Relaxed surfaces of CsW2O6 (Cmmm)

Miller indices refer to the conventional cell with roughly a = 3.8 Å, b = 19.4 Å, c = 3.8 Å. A slab's termination, or an adsorbate's site, needn't be the most stable one. Unless it was free, the lattice is the bulk crystal's, which may come from another functional.

A (010) slab (4 Cs, 24 O and 8 W atoms), relaxed in r2SCAN with the first 18 atoms held:
36
Lattice="5.3668 0 0 -0.0563 5.3665 0 0 0 35.4066" pbc="T T F"
O 0 0 13.827
O 2.655 2.683 13.827
O 2.683 0 14.227
O -0.028 2.683 14.227
W 1.328 1.342 14.347
W 3.983 4.025 14.347
O 1.328 1.342 16.095
O 3.983 4.025 16.095
Cs 4.011 1.342 17.703
Cs 1.299 4.025 17.703
O 1.328 1.342 19.312
O 3.983 4.025 19.312
W 1.328 1.342 21.059
W 3.983 4.025 21.059
O 2.683 0 21.179
O -0.028 2.683 21.179
O 0 0 21.58
O 2.655 2.683 21.58
Cs -0.028 2.683 8.698
O 0 0 9.801
O 2.655 2.683 9.801
W 0 0 11.546
W 2.655 2.683 11.546
O 4.048 1.379 11.667
O 1.262 3.987 11.667
O 1.356 1.314 12.066
O 3.955 4.052 12.066
O 1.356 1.314 23.341
O 3.955 4.052 23.341
O 4.048 1.379 23.74
O 1.262 3.987 23.74
W 0 0 23.86
W 2.655 2.683 23.86
O 0 0 25.606
O 2.655 2.683 25.606
Cs -0.028 2.683 26.709

A (010) slab (2 Cs, 12 O and 4 W atoms), relaxed in r2SCAN:
18
Lattice="3.8147 0 0 0 3.7749 0 0 0 33.6462" pbc="T T F"
O 0 0 8.347
O 1.907 1.887 8.418
W 0 1.887 8.755
O 0 1.887 10.482
Cs 1.907 0 12.169
O 0 1.887 13.671
W 0 1.887 15.428
O 1.907 1.887 15.526
O 0 0 15.952
O 0 1.887 17.694
O 1.907 0 18.12
W 0 0 18.218
O 0 0 19.975
Cs 1.907 1.887 21.477
O 0 0 23.164
W 0 0 24.891
O 1.907 0 25.229
O 0 1.887 25.299
